Relaxed structures from a DFT study of a Ga dangling bond (backed by three N) near the interface of Si3N4 on the polar faces of GaN

They can include metastable forms and reference structures, such as a clean host or a free molecule. Learned potentials proposed many of the starting structures, and made any amorphous part.

A reaction's end (Ga75H22N146Si50, charge +1), relaxed in r2SCAN:
293
Lattice="11.4786 0 0 -0.4415 11.4701 0 -0.2932 -0.2245 23.9293" pbc="T T T"
H 7.24 10.301 0.024
N 10.159 1.232 0.448
N 0.033 6.63 0.544
N 9.182 4.405 0.688
N 1.685 0.433 0.835
N 6.992 1.966 0.793
N 3.84 2.714 0.842
N 0.762 3.566 0.84
N 6.13 4.981 0.765
N 2.166 8.858 0.83
N 10.538 9.636 0.783
N 4.302 11.092 0.784
N 3.057 5.776 0.86
N 8.303 7.355 0.928
N 5.264 8.079 0.893
N 7.416 10.404 1.012
Ga 8.733 2.501 1.257
Ga 10.133 7.841 1.349
Ga 9.231 10.97 1.32
Ga 0.404 1.679 1.363
Ga 5.693 3.171 1.413
Ga 10.949 4.875 1.422
Ga 4.75 6.263 1.415
Ga 1.785 7.03 1.366
Ga 0.841 10.184 1.385
Ga 6.53 0.276 1.451
Ga 3.37 0.902 1.458
Ga 2.584 4.088 1.467
Ga 7.844 5.562 1.462
Ga 3.916 9.337 1.493
Ga 6.997 8.614 1.56
N 0.354 1.741 3.337
N 8.794 2.505 3.271
N 10.966 4.833 3.34
N 10.104 7.847 3.31
N 9.218 10.938 3.297
N 6.532 0.198 3.402
N 3.471 0.948 3.406
N 5.653 3.26 3.37
N 2.569 4.003 3.408
N 7.873 5.55 3.381
N 4.813 6.317 3.384
N 1.692 7.089 3.35
N 3.908 9.364 3.411
N 0.813 10.124 3.359
N 7 8.613 3.463
Ga 1.679 0.45 3.986
Ga 10.089 1.237 3.99
Ga 7.011 1.997 3.961
Ga 3.899 2.735 4.027
Ga 0.802 3.51 3.996
Ga 9.209 4.268 3.982
Ga 6.1 5.03 4.02
Ga 3.023 5.807 3.982
Ga -0.053 6.603 4.014
Ga 8.35 7.335 4.015
Ga 2.12 8.862 4.017
Ga 10.529 9.647 3.972
Ga 7.454 10.427 4.005
Ga 5.227 8.083 4.056
Ga 4.342 11.157 4.053
N 7.005 1.988 5.932
N 9.213 4.275 5.934
N 3.02 5.805 5.947
N 10.525 9.647 5.934
N 1.685 0.457 5.96
N 10.09 1.224 5.955
N 3.9 2.743 5.978
N 0.807 3.511 5.953
N 6.112 5.032 5.962
N -0.068 6.582 5.961
N 8.341 7.344 5.956
N 5.224 8.095 5.991
N 2.128 8.874 5.967
N 7.451 10.414 5.958
N 4.341 11.159 5.998
Ga 6.557 0.208 6.594
Ga 3.445 0.965 6.614
Ga 0.377 1.732 6.616
Ga 8.761 2.493 6.582
Ga 5.671 3.244 6.589
Ga 2.575 4.024 6.594
Ga 10.977 4.789 6.586
Ga 7.881 5.553 6.56
Ga 4.782 6.299 6.596
Ga 1.71 7.084 6.588
Ga 10.1 7.876 6.594
Ga 7.002 8.624 6.571
Ga 3.893 9.37 6.606
Ga 0.806 10.149 6.61
Ga 9.213 10.911 6.603
N 8.757 2.497 8.54
N 5.665 3.236 8.544
N 10.989 4.791 8.542
N 7.877 5.565 8.5
N 4.786 6.288 8.546
N 1.716 7.086 8.533
N 10.105 7.902 8.547
N 6.994 8.626 8.518
N 3.89 9.356 8.55
N 6.544 0.195 8.559
N 3.444 0.966 8.573
N 0.386 1.729 8.594
N 2.576 4.018 8.557
N 0.814 10.145 8.585
N 9.21 10.91 8.569
Ga 9.202 4.302 9.121
Ga -0.056 6.602 9.131
Ga 8.331 7.354 9.115
Ga 5.233 8.081 9.134
Ga 10.084 1.228 9.184
Ga 6.991 1.978 9.181
Ga 3.895 2.749 9.208
Ga 0.831 3.518 9.228
Ga 6.126 5.017 9.151
Ga 3.012 5.8 9.192
Ga 2.133 8.856 9.21
Ga 7.438 10.396 9.178
Ga 4.316 11.14 9.167
Ga 1.704 0.44 9.26
Ga 10.541 9.675 9.264
N 8.342 7.377 11.034
N 10.065 1.244 11.137
N 9.196 4.342 11.05
N 6.139 4.983 11.108
N 3.004 5.8 11.144
N -0.06 6.636 11.055
N 5.244 8.045 11.075
N 4.274 11.093 11.11
N 1.709 0.422 11.249
N 6.993 1.959 11.157
N 3.892 2.752 11.17
N 0.826 3.53 11.237
N 2.144 8.829 11.175
N 7.422 10.394 11.153
N 10.547 9.738 11.305
Ga 10.957 4.871 11.642
Ga 6.471 0.156 11.709
Ga 8.771 2.568 11.687
Ga 7.868 5.624 11.709
Ga 4.796 6.251 11.698
Ga 10.088 7.894 11.724
Ga 6.996 8.586 11.697
Ga 3.93 9.28 11.738
Ga 3.482 0.958 11.845
Ga 0.355 1.713 11.806
Ga 5.665 3.216 11.76
Ga 1.675 7.047 11.81
Ga 9.123 10.994 11.837
Ga 2.605 4.052 11.913
Ga 0.916 10.096 11.967
H 3.668 1.093 13.436
H 0.254 1.536 13.373
N 6.093 0.002 13.549
N 8.96 2.951 13.545
N 10.793 5.207 13.584
N 8.084 5.78 13.63
N 5.008 6.098 13.6
N 10.001 7.829 13.629
N 6.984 8.286 13.594
N 1.408 7.115 13.74
N 4.058 8.675 13.744
N 2.945 4.258 13.8
N 9.02 -0.008 13.924
N 5.573 3.124 13.873
H -0.002 4.56 13.992
N 1.556 9.797 13.958
H 6.544 3.385 14.085
Si 9.151 4.577 14.077
Si 8.405 7.423 14.147
H 4.263 9.614 14.122
Si 5.499 7.605 14.191
Si -0.217 6.842 14.262
H 0.364 2.757 14.379
Si 4.552 4.646 14.351
Si 2.393 8.319 14.477
H 9.308 10.949 14.454
H 1.536 1.27 14.577
Si 5.628 1.336 14.584
Si 6.956 11.158 14.61
Si 8.826 1.71 14.691
N 0.546 3.389 15.162
N 7.264 1.366 15.281
Si 2.172 3.914 15.272
Si 0.885 10.52 15.267
N 1.565 0.785 15.473
N 9.198 4.33 15.746
N 10.686 10.639 15.713
N 4.687 0.445 15.918
N 10.076 1.84 15.906
N 3.35 2.717 15.856
N 5.695 7.642 15.905
N 8.477 7.859 15.858
N 6.603 10.166 15.929
N -0.381 6.793 16.016
N 4.695 4.823 16.083
Si 10.603 3.468 16.181
N 2.796 8.055 16.179
Si -0.2 0.782 16.343
Si 3.112 1.153 16.334
H 9.033 5.121 16.356
N 1.949 5.253 16.398
Si 7.044 8.577 16.446
Si 9.811 7.583 16.902
Si 4.38 7.918 16.903
N 1.334 10.106 16.913
Si 5.304 10.85 16.937
Si 4.537 3.342 16.983
H 6.429 2.067 17.073
Si 3.442 5.39 17.208
Si 0.498 5.753 17.158
Si -0.328 10.197 17.347
N 4.265 9.57 17.534
N 11.074 4.203 17.618
Si 2.534 9.173 17.613
N 5.69 2.355 17.718
H 6.818 6.042 17.835
N 2.582 1.331 17.932
N -0.147 0.321 18.024
N 10.334 8.91 17.954
N 9.403 6.434 18.093
N 4.064 6.692 18.102
N 6.865 0.119 18.181
N 3.486 3.993 18.193
N 7.093 8.763 18.157
H 2.16 0.559 18.423
N 0.609 6.742 18.592
H 8.715 2.137 18.716
Si 7.93 5.987 18.798
Si 2.671 2.726 18.943
Si 7.377 10.354 18.891
N 9.644 2.2 19.124
Si 10.06 3.882 19.061
Si 5.91 1.271 19.161
N 8.357 4.42 19.337
N 2.104 8.851 19.331
Si 10.571 6.506 19.381
Si 10.352 0.686 19.462
N 8.987 10.665 19.507
Si 6.507 8.119 19.727
Si 10.113 9.287 19.663
Si 4.282 6.27 19.832
N 4.977 -0.077 19.948
Si 1.609 7.262 19.946
N 1.302 3.019 19.968
N 3.829 2.283 20.104
N 10.933 4.97 20.079
N 5.429 4.893 20.16
N 2.57 5.854 20.272
N 7.502 6.853 20.25
N 9.9 7.763 20.325
N 4.897 7.918 20.273
N 6.645 9.748 20.324
N 6.408 2.468 20.369
Si 7.118 4.036 20.443
N 2.145 0.315 20.505
Si 1.128 4.648 20.621
N -0.023 9.887 20.602
Si 1.723 10.059 20.594
Si 3.781 0.729 20.803
Si 4.899 3.36 20.757
Si 4.785 9.729 20.811
N 10.993 0.929 21.149
Si 1.134 1.592 21.066
H -0.383 10.694 21.128
Si 8.695 7.363 21.481
H 0.167 8.225 21.525
N 0.709 7.362 21.56
N 3.14 9.873 21.678
Si 7.263 10.091 21.927
N 8.365 0.284 22.146
N 7.364 4.3 22.177
N 0.777 4.825 22.325
N 8.21 8.743 22.322
N 4.515 3.632 22.41
N 9.55 6.02 22.364
N 5.53 10.144 22.407
H 7.562 0.824 22.493
N 4.08 0.936 22.474
Si 9.8 1.257 22.523
N 1.679 2.298 22.541
N 10.122 3.03 22.522
H 5.491 6.115 22.561
Si -0.159 6.233 22.658
Si 8.969 4.392 22.844
Si 5.785 4.72 22.949
Si 0.382 3.349 23.05
Si 4.054 10.825 22.969
Si 3.431 2.403 23.054
H 1.932 8.63 23.738
H 10.172 9.396 23.691
H 7.953 7.282 23.846
H 5.008 7.907 23.803

A reaction's end (Ga75H22N146Si50, charge +1), relaxed in r2SCAN:
293
Lattice="11.4786 0 0 -0.4415 11.4701 0 -0.2932 -0.2245 23.9293" pbc="T T T"
H 7.248 10.303 0.021
N 10.164 1.234 0.445
N 0.038 6.632 0.541
N 9.187 4.407 0.685
N 1.69 0.435 0.832
N 6.996 1.968 0.79
N 3.844 2.717 0.839
N 0.767 3.569 0.836
N 6.135 4.983 0.762
N 2.171 8.86 0.827
N 10.543 9.638 0.78
N 4.306 11.094 0.781
N 3.061 5.779 0.856
N 8.308 7.358 0.924
N 5.269 8.081 0.89
N 7.421 10.406 1.009
Ga 8.738 2.503 1.254
Ga 10.138 7.843 1.346
Ga 9.236 10.973 1.317
Ga 6.535 0.277 1.447
Ga 0.409 1.681 1.36
Ga 5.697 3.173 1.409
Ga 10.954 4.877 1.419
Ga 4.755 6.265 1.412
Ga 1.79 7.032 1.363
Ga 0.846 10.186 1.382
Ga 3.374 0.904 1.455
Ga 2.588 4.09 1.464
Ga 7.849 5.564 1.459
Ga 3.921 9.339 1.49
Ga 7.001 8.616 1.557
N 0.359 1.744 3.334
N 8.799 2.507 3.268
N 10.97 4.835 3.337
N 1.696 7.091 3.347
N 10.109 7.849 3.307
N 9.223 10.94 3.294
N 6.537 0.2 3.398
N 3.476 0.95 3.402
N 5.658 3.263 3.367
N 2.574 4.005 3.405
N 7.878 5.552 3.378
N 4.818 6.319 3.381
N 3.913 9.366 3.408
N 0.818 10.126 3.356
N 7.005 8.615 3.46
Ga 1.684 0.452 3.983
Ga 10.094 1.239 3.986
Ga 7.015 1.999 3.957
Ga 3.904 2.737 4.023
Ga 0.806 3.512 3.993
Ga 9.213 4.27 3.978
Ga 6.105 5.032 4.016
Ga 3.028 5.809 3.979
Ga -0.048 6.605 4.01
Ga 8.355 7.337 4.011
Ga 2.125 8.864 4.014
Ga 10.534 9.649 3.969
Ga 7.459 10.43 4.002
Ga 4.347 11.159 4.05
Ga 5.232 8.085 4.052
N 7.01 1.99 5.929
N 0.812 3.513 5.95
N 9.217 4.277 5.931
N 3.025 5.807 5.944
N 10.53 9.649 5.931
N 1.69 0.459 5.957
N 10.095 1.226 5.952
N 3.905 2.745 5.974
N 6.117 5.034 5.959
N -0.063 6.585 5.958
N 8.345 7.346 5.953
N 5.229 8.097 5.987
N 2.133 8.877 5.964
N 7.456 10.416 5.955
N 4.346 11.161 5.995
Ga 6.562 0.211 6.59
Ga 3.45 0.967 6.611
Ga 0.382 1.734 6.612
Ga 8.765 2.495 6.579
Ga 5.676 3.246 6.586
Ga 2.58 4.026 6.591
Ga 10.982 4.792 6.582
Ga 7.886 5.555 6.556
Ga 4.787 6.302 6.593
Ga 1.715 7.087 6.585
Ga 10.105 7.879 6.591
Ga 7.006 8.626 6.568
Ga 3.897 9.372 6.603
Ga 0.811 10.151 6.607
Ga 9.217 10.914 6.6
N 8.761 2.499 8.537
N 5.67 3.239 8.541
N 10.994 4.794 8.538
N 7.882 5.567 8.497
N 4.791 6.29 8.543
N 1.72 7.089 8.53
N 10.11 7.904 8.543
N 6.999 8.629 8.515
N 3.895 9.358 8.546
N 6.549 0.197 8.556
N 3.449 0.968 8.57
N 0.391 1.732 8.591
N 2.581 4.021 8.553
N 0.819 10.147 8.582
N 9.215 10.912 8.566
Ga 9.207 4.305 9.118
Ga 6.131 5.019 9.148
Ga -0.051 6.604 9.128
Ga 8.336 7.356 9.111
Ga 5.237 8.084 9.13
Ga 10.088 1.231 9.181
Ga 6.995 1.98 9.178
Ga 3.9 2.752 9.204
Ga 0.836 3.52 9.225
Ga 3.017 5.802 9.189
Ga 2.138 8.858 9.206
Ga 7.442 10.398 9.174
Ga 4.321 11.143 9.164
Ga 1.709 0.442 9.257
Ga 10.546 9.678 9.261
N 9.201 4.345 11.047
N 8.347 7.379 11.031
N 10.07 1.247 11.134
N 6.144 4.986 11.105
N 3.009 5.802 11.14
N -0.055 6.639 11.052
N 5.249 8.048 11.072
N 7.427 10.397 11.15
N 4.279 11.095 11.106
N 1.714 0.424 11.246
N 6.998 1.962 11.154
N 3.897 2.755 11.166
N 0.831 3.532 11.234
N 2.149 8.831 11.172
N 10.552 9.74 11.302
Ga 10.962 4.874 11.639
Ga 6.476 0.158 11.706
Ga 8.776 2.571 11.684
Ga 7.873 5.627 11.706
Ga 4.801 6.253 11.695
Ga 10.093 7.896 11.721
Ga 7.001 8.588 11.694
Ga 3.935 9.283 11.734
Ga 3.487 0.96 11.841
Ga 0.36 1.715 11.803
Ga 5.67 3.218 11.757
Ga 1.679 7.049 11.806
Ga 9.128 10.996 11.834
Ga 2.609 4.054 11.91
Ga 0.92 10.098 11.964
H 3.675 1.095 13.433
H 0.258 1.539 13.369
N 6.098 0.003 13.546
N 8.965 2.953 13.542
N 10.798 5.21 13.58
N 8.089 5.783 13.626
N 5.012 6.1 13.597
N 10.006 7.832 13.625
N 6.989 8.289 13.591
N 1.413 7.118 13.737
N 4.063 8.677 13.741
N 2.95 4.261 13.797
N 9.025 -0.005 13.921
N 5.577 3.126 13.869
H 0.002 4.563 13.989
N 1.561 9.799 13.955
H 6.549 3.387 14.082
Si 9.156 4.579 14.073
Si 8.409 7.426 14.143
H 4.268 9.616 14.118
Si 5.503 7.608 14.188
Si 4.557 4.648 14.347
Si -0.212 6.844 14.259
H 0.368 2.76 14.375
Si 2.398 8.321 14.473
H 9.313 10.952 14.452
H 1.539 1.273 14.573
Si 5.631 1.338 14.579
Si 6.961 11.16 14.607
Si 8.831 1.713 14.688
N 0.551 3.391 15.158
N 7.268 1.368 15.277
Si 2.176 3.917 15.269
Si 0.89 10.522 15.263
N 1.569 0.788 15.469
N 9.202 4.333 15.742
N 10.69 10.642 15.711
N 4.691 0.446 15.915
N 10.081 1.842 15.903
N 3.354 2.719 15.852
N 5.7 7.644 15.901
N 8.482 7.862 15.854
N 6.608 10.168 15.926
N -0.377 6.796 16.012
N 4.699 4.825 16.079
Si 10.607 3.47 16.177
N 2.8 8.058 16.176
Si -0.196 0.784 16.34
Si 3.116 1.155 16.33
H 9.038 5.123 16.352
N 1.954 5.256 16.395
Si 7.049 8.579 16.442
Si 9.816 7.585 16.899
Si 4.384 7.92 16.899
N 1.339 10.109 16.91
Si 5.308 10.852 16.933
Si 4.541 3.343 16.979
H 6.433 2.068 17.069
Si 3.447 5.392 17.205
Si 0.502 5.755 17.155
Si -0.323 10.199 17.344
N 4.27 9.572 17.531
N 11.078 4.205 17.615
Si 2.539 9.176 17.61
N 5.694 2.357 17.715
H 6.822 6.044 17.832
N 2.586 1.333 17.928
N -0.142 0.324 18.021
N 10.339 8.912 17.951
N 9.407 6.436 18.089
N 4.068 6.694 18.098
N 6.87 0.121 18.177
N 3.49 3.995 18.189
N 7.098 8.765 18.153
H 2.163 0.562 18.42
N 0.613 6.744 18.588
H 8.72 2.139 18.712
Si 7.935 5.989 18.794
Si 2.675 2.728 18.94
Si 7.382 10.356 18.888
N 9.648 2.202 19.121
Si 10.064 3.884 19.058
Si 5.915 1.273 19.157
N 8.361 4.422 19.332
N 2.109 8.853 19.327
Si 10.576 6.508 19.378
Si 10.357 0.688 19.459
N 8.991 10.667 19.503
Si 6.512 8.121 19.724
Si 10.118 9.289 19.66
Si 4.286 6.272 19.829
N 4.981 -0.074 19.944
Si 1.613 7.264 19.942
N 1.305 3.021 19.964
N 3.832 2.286 20.102
N 10.937 4.972 20.075
N 5.433 4.895 20.157
N 7.506 6.855 20.247
N 2.575 5.856 20.268
N 9.904 7.765 20.322
N 4.901 7.92 20.269
N 6.65 9.75 20.32
N 6.412 2.47 20.365
Si 7.122 4.038 20.439
N 2.149 0.317 20.501
Si 1.132 4.65 20.618
N -0.018 9.889 20.599
Si 1.728 10.06 20.591
Si 3.786 0.732 20.799
Si 4.903 3.362 20.753
Si 4.789 9.731 20.807
N 10.997 0.931 21.146
Si 1.138 1.594 21.062
H -0.378 10.697 21.124
Si 8.7 7.365 21.478
H 0.172 8.227 21.521
N 0.713 7.364 21.557
N 3.144 9.875 21.675
Si 7.267 10.093 21.923
N 8.369 0.286 22.143
N 7.368 4.302 22.173
N 0.781 4.827 22.322
N 8.214 8.745 22.319
N 4.52 3.634 22.407
N 9.554 6.022 22.361
N 5.535 10.146 22.403
H 7.567 0.825 22.492
N 4.085 0.938 22.471
Si 9.805 1.259 22.519
N 1.683 2.3 22.538
N 10.127 3.032 22.519
H 5.496 6.117 22.557
Si -0.155 6.236 22.654
Si 8.974 4.394 22.841
Si 5.79 4.722 22.945
Si 0.386 3.351 23.047
Si 4.058 10.827 22.965
Si 3.436 2.405 23.05
H 1.936 8.632 23.735
H 10.177 9.399 23.688
H 7.958 7.285 23.843
H 5.014 7.909 23.799

A reaction's end (Ga75H22N146Si50, charge +1), relaxed in r2SCAN:
293
Lattice="11.4786 0 0 -0.4415 11.4701 0 -0.2932 -0.2245 23.9293" pbc="T T T"
H 7.239 10.309 0.025
N 10.159 1.23 0.447
N 0.032 6.629 0.544
N 9.183 4.404 0.689
N 1.685 0.434 0.84
N 6.991 1.966 0.797
N 3.836 2.714 0.842
N 0.76 3.566 0.837
N 6.128 4.981 0.768
N 2.166 8.859 0.833
N 10.538 9.637 0.785
N 4.301 11.092 0.788
N 3.055 5.777 0.862
N 8.303 7.356 0.927
N 5.262 8.08 0.895
N 7.416 10.406 1.014
Ga 8.734 2.5 1.257
Ga 10.133 7.842 1.348
Ga 9.232 10.971 1.321
Ga 0.403 1.679 1.363
Ga 5.69 3.171 1.412
Ga 10.95 4.875 1.422
Ga 4.749 6.264 1.416
Ga 1.784 7.031 1.367
Ga 0.84 10.185 1.388
Ga 6.528 0.276 1.454
Ga 3.369 0.902 1.46
Ga 2.582 4.088 1.467
Ga 7.844 5.562 1.461
Ga 3.915 9.338 1.496
Ga 6.997 8.615 1.558
N 0.354 1.744 3.339
N 8.795 2.507 3.273
N 10.966 4.835 3.341
N 10.105 7.85 3.311
N 9.219 10.941 3.3
N 6.531 0.2 3.405
N 3.471 0.951 3.409
N 5.652 3.263 3.371
N 2.568 4.006 3.409
N 7.873 5.552 3.381
N 4.813 6.32 3.385
N 1.692 7.093 3.352
N 3.908 9.367 3.414
N 0.814 10.127 3.363
N 7.001 8.616 3.463
Ga 1.679 0.453 3.989
Ga 10.09 1.24 3.992
Ga 7.011 2 3.96
Ga 3.899 2.738 4.028
Ga 0.802 3.512 3.998
Ga 9.209 4.271 3.982
Ga 6.1 5.033 4.018
Ga 3.023 5.81 3.983
Ga -0.053 6.606 4.015
Ga 8.351 7.338 4.013
Ga 2.12 8.866 4.021
Ga 10.53 9.649 3.975
Ga 7.455 10.43 4.005
Ga 5.227 8.086 4.056
Ga 4.341 11.16 4.056
N 7.006 1.992 5.933
N 9.214 4.279 5.935
N 3.02 5.81 5.949
N 10.529 9.652 5.938
N 1.685 0.462 5.965
N 10.093 1.229 5.959
N 3.899 2.747 5.981
N 0.808 3.515 5.957
N 6.113 5.038 5.962
N -0.067 6.588 5.963
N 8.343 7.349 5.955
N 5.225 8.101 5.991
N 2.127 8.881 5.972
N 7.453 10.418 5.959
N 4.339 11.165 6.002
Ga 6.557 0.213 6.591
Ga 3.443 0.971 6.62
Ga 0.379 1.737 6.622
Ga 8.761 2.498 6.581
Ga 5.671 3.249 6.587
Ga 2.576 4.03 6.597
Ga 10.979 4.794 6.587
Ga 7.882 5.559 6.557
Ga 4.782 6.305 6.596
Ga 1.711 7.091 6.59
Ga 10.101 7.882 6.596
Ga 7.002 8.628 6.57
Ga 3.893 9.375 6.609
Ga 0.808 10.157 6.62
Ga 9.215 10.915 6.603
N 8.757 2.503 8.54
N 5.664 3.244 8.543
N 10.992 4.798 8.544
N 7.879 5.574 8.497
N 4.788 6.296 8.546
N 1.717 7.097 8.536
N 10.108 7.911 8.549
N 6.996 8.63 8.516
N 6.543 0.198 8.557
N 3.442 0.975 8.584
N 0.39 1.735 8.606
N 2.577 4.027 8.561
N 3.891 9.362 8.552
N 0.818 10.159 8.601
N 9.214 10.915 8.569
Ga 9.202 4.311 9.115
Ga 6.128 5.026 9.148
Ga -0.054 6.611 9.132
Ga 8.334 7.361 9.116
Ga 5.234 8.089 9.135
Ga 10.085 1.233 9.181
Ga 6.987 1.982 9.175
Ga 3.897 2.76 9.21
Ga 0.834 3.526 9.234
Ga 3.014 5.81 9.194
Ga 2.134 8.865 9.22
Ga 7.44 10.4 9.171
Ga 4.316 11.146 9.165
Ga 1.706 0.451 9.286
Ga 10.545 9.684 9.274
N 9.195 4.351 11.044
N 8.345 7.384 11.036
N 10.064 1.249 11.133
N 6.986 1.96 11.149
N 6.143 4.994 11.101
N 3.008 5.813 11.143
N -0.058 6.647 11.055
N 5.247 8.057 11.075
N 7.427 10.396 11.142
N 4.27 11.1 11.11
N 3.897 2.766 11.177
N 0.83 3.542 11.246
N 2.145 8.841 11.182
N 1.719 0.445 11.308
N 10.557 9.75 11.316
Ga 10.955 4.883 11.633
Ga 6.477 0.151 11.7
Ga 8.762 2.573 11.654
Ga 7.867 5.633 11.71
Ga 4.801 6.262 11.699
Ga 10.091 7.905 11.728
Ga 6.998 8.593 11.699
Ga 3.509 0.979 11.836
Ga 0.343 1.733 11.826
Ga 5.675 3.232 11.77
Ga 1.677 7.057 11.813
Ga 3.931 9.284 11.751
Ga 9.122 10.995 11.833
Ga 2.612 4.071 11.922
Ga 0.928 10.102 12.014
H 0.149 1.592 13.395
N 6.076 -0.054 13.527
H 3.919 1.181 13.478
N 8.909 2.955 13.521
N 10.778 5.203 13.574
N 8.078 5.784 13.638
N 5.035 6.111 13.594
N 9.998 7.828 13.63
N 6.989 8.302 13.597
N 1.402 7.117 13.741
N 4.059 8.674 13.746
N 5.585 3.139 13.842
N 2.988 4.285 13.793
N 8.976 -0.007 13.914
H 0.001 4.563 13.964
N 1.577 9.803 13.963
H 6.558 3.353 14.083
Si 9.138 4.574 14.066
Si 8.402 7.43 14.149
H 4.256 9.614 14.125
Si 5.502 7.618 14.194
Si 4.597 4.654 14.342
Si -0.22 6.842 14.26
H 0.576 2.767 14.372
Si 5.475 1.283 14.506
Si 2.392 8.32 14.486
H 9.284 10.988 14.465
Si 8.689 1.699 14.62
Si 6.911 11.131 14.608
H 10.762 1.808 14.695
N 0.619 3.452 15.13
N 7.184 1.347 15.257
Si 2.241 3.943 15.273
Si 0.909 10.572 15.26
N 1.532 0.793 15.498
N 10.248 1.831 15.619
N 9.213 4.278 15.738
N 10.68 10.633 15.685
N 3.384 2.722 15.842
N 4.626 0.412 15.898
N 5.694 7.638 15.907
N 8.47 7.849 15.86
N 6.578 10.157 15.937
N -0.382 6.775 16.013
Si 10.684 3.523 16.128
N 4.73 4.815 16.081
N 2.807 8.038 16.178
Si -0.031 0.758 16.326
Si 3.03 1.164 16.287
H 9.022 5.053 16.365
N 1.994 5.274 16.408
Si 7.037 8.571 16.452
Si 9.802 7.561 16.9
Si 4.381 7.92 16.908
N 1.288 10.02 16.912
Si 5.262 10.849 16.929
Si 4.558 3.322 16.975
H 6.42 2.018 17.056
Si 3.489 5.385 17.216
Si 0.54 5.772 17.154
Si -0.368 10.162 17.305
N 4.249 9.562 17.547
N -0.368 4.189 17.601
Si 2.515 9.153 17.617
N 5.699 2.329 17.711
H 6.824 6.023 17.836
N 2.583 1.349 17.924
N 10.288 8.896 17.947
N -0.17 0.314 17.997
N 9.407 6.403 18.087
N 4.093 6.69 18.111
N 6.846 0.103 18.175
N 3.518 3.985 18.192
N 7.087 8.75 18.161
H 2.118 0.582 18.385
N 0.613 6.75 18.59
Si 7.932 5.975 18.802
Si 2.686 2.724 18.939
Si 7.364 10.346 18.885
H 8.632 2.171 19.044
N 9.646 2.196 19.042
Si 10.067 3.878 19.033
Si 5.904 1.262 19.156
N 2.112 8.838 19.346
Si 10.349 0.678 19.432
N 8.365 4.412 19.35
Si 10.575 6.499 19.375
N 8.975 10.664 19.5
Si 6.504 8.112 19.732
Si 10.103 9.282 19.655
Si 4.286 6.268 19.84
N 4.977 -0.084 19.956
N 1.312 3.017 19.964
Si 1.612 7.259 19.955
N 3.837 2.275 20.107
N 10.942 4.961 20.059
N 5.433 4.887 20.171
N 2.571 5.848 20.271
N 7.501 6.844 20.251
N 9.899 7.754 20.318
N 4.898 7.911 20.29
N 6.642 9.742 20.325
N 6.418 2.464 20.364
Si 7.114 4.042 20.449
N 2.142 0.31 20.504
Si 1.131 4.64 20.616
N -0.031 9.884 20.59
Si 1.719 10.053 20.592
Si 3.777 0.722 20.804
Si 4.905 3.349 20.761
Si 4.781 9.724 20.816
N 10.983 0.929 21.132
Si 1.13 1.589 21.056
H -0.391 10.695 21.11
Si 8.697 7.357 21.479
H 0.164 8.221 21.522
N 0.706 7.358 21.562
N 3.136 9.871 21.684
Si 7.261 10.085 21.926
N 8.363 0.28 22.146
N 7.361 4.3 22.182
N 0.773 4.821 22.32
N 8.211 8.737 22.319
N 4.516 3.625 22.413
N 9.552 6.014 22.361
N 5.53 10.139 22.412
H 7.564 0.815 22.509
N 4.076 0.932 22.477
Si 9.801 1.251 22.517
N 1.673 2.292 22.537
N 10.118 3.026 22.519
H 5.485 6.113 22.564
Si -0.16 6.229 22.657
Si 8.968 4.388 22.845
Si 0.379 3.345 23.046
Si 5.781 4.718 22.951
Si 4.052 10.822 22.971
Si 3.426 2.398 23.053
H 1.932 8.633 23.74
H 10.175 9.398 23.693
H 7.954 7.284 23.846
H 5.006 7.91 23.804
